Relaxed structures: amorphous La71Hf23Al6 oxide

A learned potential made each cell by melting and quenching, and DFT then relaxed it at 0 K.

A cell of the glass, with its volume free (Al2Hf9La28O63), relaxed in r2SCAN+rVV10:
102
Lattice="11.6916 0 0 0 11.6916 0 0 0 11.6916" pbc="T T T"
O 9.83 7.993 0.113
O 4.517 10.504 0.081
La 11.566 0.396 0.278
La 7.877 6.595 0.52
O 3.048 5.133 0.777
O 3.177 7.973 0.843
Hf 2.644 10.017 0.791
O 0.523 9.653 0.913
La 5.417 1.79 1.037
O 2.066 0.289 1.224
O 7.724 2.762 1.271
La 1.924 3.202 1.37
Hf 1.718 6.592 1.364
O 7.106 11.668 1.37
O 0.312 5.055 1.53
O 9.769 10.971 1.584
Hf 8.827 1.097 1.755
O 10.797 1.926 1.991
O 6.35 7.972 2.154
La 4.833 5.928 2.318
La 5.566 10.142 2.499
O 8.383 5.783 2.647
O 5.372 3.485 2.702
O 0.601 7.636 2.766
O 3.172 9.881 2.769
O 4.769 0.693 3.122
La 10.974 9.619 3.157
O 2.679 6.053 3.275
La 10.621 5.998 3.426
O 2.792 2.672 3.509
La 2.366 0.22 3.575
O 8.948 1.275 3.744
O 9.445 8.144 3.728
Al 10.716 1.958 3.776
La 7.669 3.905 3.806
O 11.569 0.23 4.049
O 9.912 3.658 4.136
Hf 4.727 2.374 4.278
O 6.017 5.744 4.434
La 7.312 7.705 4.433
O 6.598 10.123 4.643
La 2.206 8.105 4.716
O 0.269 2.648 4.926
La 1.93 4.386 5.033
O 6.561 2.176 5.131
O 2.241 10.419 5.438
La 7.896 0.089 5.476
O 11.539 5.317 5.513
O 4.42 8.306 5.505
O 11.61 8.504 5.572
O 3.7 1.098 5.673
O 4.26 3.678 5.918
La 0.729 0.759 6.221
Hf 10.439 3.739 6.277
O 2.548 6.284 6.345
O 8.485 4.283 6.359
La 4.423 10.447 6.374
La 4.96 6.203 6.652
O 10.212 1.7 6.756
O 7.071 7.266 6.84
Al 3.559 2.359 6.9
O 9.08 10.259 6.945
O 1.876 2.719 7.146
Hf 10.711 8.993 7.21
O 6.355 0.227 7.303
La 6.664 2.805 7.479
O 11.543 10.806 7.568
O 10.725 4.655 8.161
O 9.494 7.779 8.245
La 7.396 9.118 8.225
La 8.517 5.68 8.287
O 2.905 11.516 8.251
O 4.398 2.298 8.426
O 6.192 4.838 8.413
La 1.538 6.346 8.378
O 0.45 8.562 8.74
O 5.084 9.619 8.657
La 9.686 0.458 8.788
O 8.491 2.524 8.928
Hf 1.355 10.543 8.926
O 3.805 6.586 9.046
La 5.32 0.126 9.482
O 0.521 0.515 9.631
La 2.071 2.249 9.552
O 1.851 4.525 9.669
O 7.624 11.114 9.681
La 4.477 4.551 10.248
O 10.477 10.301 10.357
O 7.09 8.262 10.521
O 2 9.63 10.55
O 6.239 2.439 10.57
La 4.704 8.132 10.571
La 11.327 4.723 10.807
O 8.839 4.788 10.795
Hf 8.136 2.88 10.863
Hf 11.516 8.653 10.983
O 0.768 6.844 11.141
O 9.305 1.28 11.313
O 0.474 2.699 11.277
O 3.558 2.499 11.424
La 8.381 10.045 11.555
O 5.673 5.923 11.673

A cell of the glass, with its volume free (Al3Hf9La27O63), relaxed in r2SCAN+rVV10:
102
Lattice="11.7219 0 0 0 11.7219 0 0 0 11.7219" pbc="T T T"
La 10.434 7.739 0.007
La 2.111 2.128 0.075
O 10.236 10.13 0.146
O 6.09 10.183 0.266
O 5.913 2.348 0.452
O 3.544 0.352 0.766
O 8.812 5.698 0.827
Al 7.41 1.625 0.912
La 10.456 0.61 1.013
La 5.148 4.362 1.125
La 2.248 10.101 1.19
O 4.066 6.847 1.302
O 0.858 8.115 1.256
La 10.509 4.058 1.57
La 7.884 10.022 1.645
O 0.894 0.277 1.733
O 8.793 2.428 1.663
O 0.943 5.208 1.818
O 3.434 2.974 1.901
O 6.792 7.932 2.051
O 6.901 0.529 2.239
O 9.53 8.065 2.152
Hf 8.31 6.572 2.662
La 4.55 0.949 2.754
O 6.624 5.333 2.872
O 3.748 9.838 2.949
O 9.932 0.137 3.127
La 0.101 7.271 3.227
La 4.87 7.663 3.209
O 11.587 2.964 3.411
O 9.99 5.53 3.394
La 2.125 3.861 3.511
La 8.11 1.141 4.138
O 7.705 10.178 4.147
La 0.285 0.752 4.175
O 2.559 1.556 4.233
O 5.258 2.796 4.344
O 4.242 5.539 4.299
O 10.675 8.782 4.484
Hf 6.18 4.497 4.624
O 1.777 8.065 4.74
O 8.097 7.084 4.752
O 7.941 3.471 4.899
O 5.036 0.006 5.191
Hf 8.83 9.021 5.181
La 3.203 10.27 5.198
La 10.392 4.11 5.291
O 1.12 4.624 5.59
O 10.29 1.695 5.768
O 1.188 11.201 6.02
La 3.014 6.526 6.087
La 3.977 1.922 6.226
O 6.455 5.321 6.449
La 0.18 9.009 6.405
O 7.769 0.671 6.496
O 4.133 8.621 6.487
O 9.874 10.325 6.451
Hf 8.195 6.373 6.803
O 10.248 6.972 6.838
O 7.796 8.575 6.962
La 6.103 10.74 7.116
Hf 9.699 0.429 7.169
Al 1.493 3.983 7.225
O 9.107 4.591 7.205
O 1.747 2.234 7.257
La 7.404 2.96 7.543
O 3.042 4.711 7.532
O 1.286 7.295 7.608
O 3.632 11.457 7.594
O 5.22 2.936 7.823
Hf 1.694 0.324 8.059
O 0.198 4.584 8.257
O 11.342 0.569 8.426
O 1.213 10.058 8.509
Hf 11.345 6.578 8.612
O 7.706 6.615 8.741
O 8.958 1.555 8.769
La 3.087 8.692 8.816
O 6.372 0.492 9.026
O 8.706 10.676 9.01
O 10.14 8.336 9.142
Hf 7.995 8.689 9.054
O 6.036 9.264 9.16
La 4.592 4.703 9.264
La 10.401 3.288 9.512
Al 7.961 0.419 9.704
La 11.044 10.357 9.745
O 8.083 3.849 9.822
O 2.249 0.733 9.941
O 3.809 6.831 9.874
O 10.187 5.645 10.158
O 0.653 7.323 10.234
Hf 8.074 5.664 10.57
La 4.776 11.515 10.617
O 8.023 7.912 10.946
O 3.445 9.502 10.971
O 3.259 4.177 11.074
O 6.127 5.59 11.07
O 8.203 0.6 11.416
La 5.514 8.02 11.364
O 11.407 2.597 11.532
La 2.151 6.313 11.705

A cell of the glass, with its volume free (Al2Hf9La28O63), relaxed in r2SCAN+rVV10:
102
Lattice="11.6368 0 0 0 11.6368 0 0 0 11.6368" pbc="T T T"
O 9.256 4.482 -0.001
La 2.642 11.372 0.204
O 7.329 10.001 0.321
O 6.936 2.635 0.389
O 3.211 2.045 0.606
La 7.121 4.817 1.042
O 3.783 8.221 1.024
La 8.804 8.202 1.055
La 6.597 0.382 1.343
La 11.135 11.281 1.262
O 9.188 1.009 1.497
La 11.084 5.346 1.631
La 3.427 5.692 1.717
O 1.597 4.093 1.965
O 9.036 6.19 2.299
O 1.271 7.036 2.294
O 1.749 10.866 2.301
O 4.696 0.031 2.696
O 10.104 9.348 2.754
La 2.9 2.134 2.991
O 4.445 4.021 3.137
O 9.936 3.675 3.151
O 6.534 1.941 3.345
La 3.664 9.497 3.269
O 6.919 5.34 3.423
O 7.499 11.243 3.407
O 7.415 8.32 3.459
O 4.477 7.06 3.583
La 8.927 1.664 3.746
O 0.638 1.574 3.811
Hf 8.659 9.812 4.034
Hf 8.963 5.222 4.127
O 10.896 5.834 4.236
La 0.288 7.915 4.182
Hf 6.049 3.624 4.369
Hf 6.255 7.022 4.476
Hf 5.554 0.374 4.569
O 10.015 11.359 4.781
La 0.254 3.56 4.873
O 2.018 9.278 4.88
O 5.445 10.068 4.86
O 3.495 0.706 4.985
O 8.031 3.571 5.07
O 2.503 3.677 5.183
La 3.279 5.781 5.315
La 1.219 11.523 5.282
O 5.511 5.136 5.622
O 8.192 6.491 5.622
O 5.494 2.256 5.795
O 9.021 9.096 5.913
O 1.318 6.737 6.033
O 7.446 0.165 6.126
O 5.411 7.58 6.26
Hf 9.481 11.367 6.746
O 10.86 4.252 6.809
Al 8.962 7.559 6.843
O 1.225 1.665 6.89
La 6.48 9.581 7.018
La 3.368 2.431 7.127
O 9.618 1.639 7.44
O 4.181 10.161 7.417
O 11.348 10.85 7.384
La 6.421 5.732 7.65
La 7.056 2.076 7.668
O 3.084 5.526 7.75
O 10.342 7.194 7.859
La 3.179 8.19 7.86
Al 9.987 3.331 7.979
La 0.638 5.782 7.966
O 7.718 7.537 8.084
O 8.673 10.295 8.193
O 5.024 1.206 8.432
O 8.451 4.056 8.486
O 5.426 3.996 8.849
La 0.369 0.942 8.983
O 1.212 7.811 9.056
O 4.825 6.928 9.242
La 10.965 9.26 9.221
Hf 4.337 11.071 9.176
O 6.191 10.017 9.331
O 11.054 3.156 9.41
O 2.532 0.361 9.453
O 2.895 3.326 9.525
Hf 3.861 5.169 9.693
O 7.494 0.984 9.872
La 9.117 6.228 9.973
O 3.456 9.359 10.025
Hf 8.081 10.639 10.097
O 9.082 8.761 10.402
O 9.945 11.483 10.407
La 5.039 2.363 10.662
O 2.288 5.669 10.938
La 5.461 8.408 11.021
La 9.169 2.197 11.062
O 0.561 9.942 11.232
O 4.886 11.617 11.164
La 1.466 3.29 11.322
O 7.315 6.769 11.446
O 10.848 6.923 11.484
La 1.608 7.929 11.499
O 0.497 1.245 11.575
O 4.835 4.858 11.552

A cell of the glass, with its volume free (Al2Hf9La28O63), relaxed in r2SCAN+rVV10:
102
Lattice="11.824 0 0 0 11.824 0 0 0 11.824" pbc="T T T"
O 5.05 6.852 0.128
La 9.67 11.739 0.429
O 2.082 1.341 0.493
O 2.801 3.702 0.627
La 9.109 3.811 0.575
O 4.744 0.786 0.858
O 10.023 8.763 0.861
O 4.032 9.409 0.896
O 7.134 4.844 1.122
O 0.643 7.771 1.061
O 0.07 10.99 1.126
O 11.226 4.678 1.249
O 6.924 8.974 1.161
O 8.077 1.655 1.347
La 4.848 4.848 1.315
Hf 10.645 6.755 1.332
La 2.543 11.016 1.274
O 8.799 6.782 2.125
Hf 2.406 2.655 2.349
O 0.296 2.261 2.485
O 3.067 6.921 2.633
La 5.021 8.244 2.722
La 8.654 9.233 2.812
O 10.03 11.799 2.93
Hf 0.19 0.267 3.008
O 4.181 3.131 3.065
O 2.541 0.809 3.196
La 5.159 0.812 3.319
O 1.715 4.269 3.335
Hf 11.52 4.268 3.296
O 11.247 6.264 3.264
Hf 8.411 1.324 3.394
O 7.27 11.408 3.387
O 9.706 3.201 3.542
O 5.435 5.822 3.549
La 1.077 8.026 3.48
O 1.269 10.37 3.458
La 7.635 5.569 3.796
O 4.362 10.184 3.889
O 7.062 8.202 4.1
O 6.837 2.28 4.184
O 10.461 8.762 4.331
La 3.357 5.382 4.545
O 0.196 0.537 5.003
O 8.912 0.842 5.328
O 2.154 7.271 5.336
La 2.61 11.257 5.313
O 11.743 4.428 5.362
La 6.464 9.937 5.622
La 10.392 10.676 5.71
O 4.891 0.285 5.786
La 10.608 2.363 5.85
O 8.426 5.729 5.92
La 10.065 7.326 6.261
La 6.876 1.691 6.522
O 8.612 9.373 6.578
Al 0.835 4.624 6.892
O 2.587 4.892 6.925
O 11.605 9.153 7.176
O 8.914 2.871 7.329
O 5.305 8.776 7.26
O 2.519 9.947 7.316
La 1.902 7.734 7.51
O 0.475 3.015 7.556
O 5.917 3.546 7.637
O 2.36 0.721 7.655
O 0.07 6.025 7.701
O 6.82 11.44 7.74
O 10.392 0.042 7.839
La 7.861 4.887 8.083
La 4.393 11.229 8.202
Al 1.608 2.035 8.492
O 9.35 6.815 8.566
La 0.612 10.875 8.723
La 4.251 4.575 8.802
La 8.581 10.184 8.812
Hf 5.369 7.939 9.006
O 6.159 6.08 9.141
La 10.142 2.072 9.176
O 3.53 6.926 9.188
Hf 10.913 6.23 9.587
O 0.508 1.293 9.659
O 2.63 2.897 9.662
O 11.18 4.275 9.917
O 4.384 9.451 9.943
O 4.785 0.765 10.042
O 6.992 8.761 10
O 8.279 3.38 10.153
O 0.306 7.709 10.18
O 10.584 10.361 10.347
O 7.887 11.661 10.684
La 6.808 1.893 10.998
O 5.048 3.444 11.034
O 1.718 9.941 11.019
Hf 3.689 1.985 11.234
O 9.77 6.196 11.373
La 2.931 7.813 11.405
La 0.606 3.086 11.475
La 5.834 10.384 11.518
O 10.375 1.929 11.576
Hf 11.724 9.281 11.607
La 7.455 7.054 11.709

A cell of the glass, with its volume free (Al3Hf9La27O63), relaxed in r2SCAN+rVV10:
102
Lattice="11.7108 0 0 0 11.7108 0 0 0 11.7108" pbc="T T T"
Al 4.733 3.711 0.058
Hf 9.745 9.311 0.184
O 2.283 11.673 0.205
O 11.396 7.93 0.335
La 6.112 9.472 0.312
La 6.646 6.067 0.417
O 8.352 7.704 0.359
La 0.219 1.22 0.476
O 8.256 10.583 0.664
O 4.104 5.16 0.802
La 11.432 5.241 0.769
O 4.341 2.34 1.036
O 3.561 8.999 1.023
O 4.888 11.328 1.197
O 10.062 1.333 1.926
O 7.169 1.563 1.876
Hf 3.003 10.7 1.919
O 1.155 9.889 1.974
O 1.524 6.615 2.277
Hf 0.142 8.176 2.329
O 0.298 3.381 2.445
La 3.864 7.068 2.362
O 10.045 9.304 2.441
Hf 5.327 1.176 2.458
O 7.151 5.697 2.549
O 10.572 6.48 2.624
O 6.132 8.468 2.673
La 8.353 11.424 2.823
La 2.868 3.508 2.85
O 3.111 0.792 3.057
La 8.488 7.506 3.293
Hf 10.976 2.034 3.615
O 5.015 2.624 3.796
O 4.115 5.177 3.774
O 6.078 11.629 3.887
O 3.175 10.139 4.003
O 0.679 0.784 4.169
La 6.31 4.505 4.302
O 0.407 8.363 4.35
La 11.644 5.611 4.548
Al 2.283 11.698 4.535
O 9.622 0.742 4.603
O 3.8 7.647 4.717
La 5.641 9.463 4.804
O 1.875 4.125 4.91
O 8.186 9.393 4.878
La 10.902 10.343 4.962
O 9.512 6.241 5.133
O 10.903 3.255 5.193
Hf 2.217 8.613 5.403
O 8.005 3.804 5.648
O 1.426 10.501 5.765
O 2.909 0.913 5.911
La 5.184 1.4 5.874
La 3.403 5.49 6.082
O 6.712 6.347 6.086
O 1.355 6.91 6.277
La 1.229 2.519 6.441
O 4.869 3.709 6.524
La 9.139 2.02 6.619
Hf 8.578 5.447 6.709
O 5.917 10.868 6.778
O 10.563 9.619 7.017
O 3.225 8.854 7.19
O 6.933 1.823 7.345
La 8.28 9.121 7.252
Al 6.088 6.571 7.736
O 9.51 7.05 7.735
O 11.299 1.502 7.778
La 2.735 10.991 7.827
O 9.515 4.095 7.889
O 1.595 4.088 8.077
O 6.068 8.27 8.07
O 8.489 11.349 8.075
La 0.143 7.822 8.158
O 4.452 6.115 8.263
O 4.519 0.912 8.423
Hf 6.569 0.119 8.524
O 7.274 5.571 8.569
La 5.888 3.479 8.696
O 0.869 10.037 8.949
La 10.574 11.252 9.13
Hf 4.231 8.199 9.152
La 11.162 3.508 9.361
O 2.378 7.463 9.698
O 11.48 5.975 9.787
O 3.579 9.995 9.793
La 2.462 5.113 9.917
O 9.652 8.943 9.872
O 6.793 1.653 9.994
La 9.199 6.495 9.959
O 4.044 3.34 10.201
O 6.074 10.806 10.157
O 10.358 1.622 10.565
La 4.313 0.698 10.765
O 5.303 7.602 10.772
La 1.568 9.363 11.102
O 0.958 3.602 11.251
O 6.434 3.963 11.392
O 9.479 4.492 11.366
O 11.164 10.742 11.428
La 8.279 2.322 11.652

A cell of the glass, with its volume free (Al2Hf9La28O63), relaxed in r2SCAN+rVV10:
102
Lattice="11.6713 0 0 0 11.6713 0 0 0 11.6713" pbc="T T T"
La 9.18 11.178 0.103
O 11.264 5.714 0.274
La 2.209 10.741 0.601
O 8.776 1.758 0.699
La 3.947 4.464 0.699
Hf 5.92 9.984 0.822
La 6.267 1.58 0.867
La 9.686 7.388 1.141
O 7.167 8.386 1.133
O 1.029 3.021 1.278
O 4.016 2.326 1.367
O 5.081 6.435 1.629
O 4.472 11.116 1.606
O 2.171 5.7 1.707
O 7.977 5.835 1.689
O 1.684 8.692 1.702
La 11.078 1.538 1.913
O 10.152 3.868 1.937
O 10.056 9.737 1.897
Hf 0.298 4.85 2.058
O 7.391 10.815 2.287
O 1.216 11.63 2.592
O 11.263 6.72 2.829
Hf 6.705 7.05 2.843
O 6.493 2.01 2.983
La 3.202 7.408 2.951
Al 8.668 9.792 2.969
La 7.97 3.816 3.144
La 3.378 1.274 3.252
La 0.283 9.534 3.418
O 8.398 8.124 3.539
O 9.428 1.77 3.726
O 5.282 8.167 3.834
O 0.249 4.27 4.081
O 6.545 5.504 4.058
O 9.366 10.611 4.366
La 7.563 0.619 4.567
O 3.917 3.13 4.725
La 10.536 6.122 4.943
O 2.389 9.571 4.894
O 1.376 1.702 4.954
O 2.947 6.211 4.989
O 4.757 0.49 5.193
O 9.069 4.258 5.174
La 10.843 2.311 5.335
O 11.285 8.403 5.376
O 6.746 2.795 5.748
La 2.009 4.076 5.738
La 5.093 9.606 5.691
La 5.169 5.972 5.827
La 8.99 9.016 6.017
Hf 4.877 2.249 6.212
O 6.906 7.645 6.227
O 7.161 10.59 6.271
La 1.839 11.561 6.324
O 0.479 5.796 6.505
La 1.727 7.818 6.528
O 8.844 1.501 6.856
Hf 8.255 3.56 6.868
O 4.154 8.034 7.003
O 3.233 1.458 7.328
O 10.365 3.544 7.285
O 4.29 4.175 7.326
O 6.994 5.117 7.501
O 9.307 6.746 7.504
Al 7.531 6.787 7.604
O 11.628 0.749 7.783
O 1.704 9.838 7.845
O 5.869 1.626 8.179
O 1.592 3.823 8.219
O 9.436 9.592 8.21
O 4.871 10.767 8.448
La 7.344 11.273 8.445
Hf 10.097 1.842 8.589
La 11.397 5.206 8.603
O 2.367 6.674 8.802
Hf 4.071 0.912 8.987
O 8.389 3.17 8.976
Hf 3.137 4.861 8.991
O 7.241 7.747 9.057
La 3.689 8.893 9.189
La 6.129 3.698 9.348
La 11.654 10.352 9.348
O 11.367 7.466 9.357
Hf 9.395 7.881 9.383
O 9.314 0.304 9.567
O 3.961 2.763 9.947
O 10.95 3.045 10.015
O 4.764 5.555 10.114
O 2.606 0.283 10.171
La 1.429 2.384 10.645
O 8.833 6.306 10.645
O 1.714 9.23 10.571
O 2.16 4.718 10.764
O 9.807 9.072 10.931
O 6.753 11.172 11.128
La 6.465 6.792 11.187
La 1.356 7.042 11.24
O 4.841 8.807 11.29
O 11.668 0.268 11.53
La 9.177 3.997 11.456
O 6.614 3.792 11.635
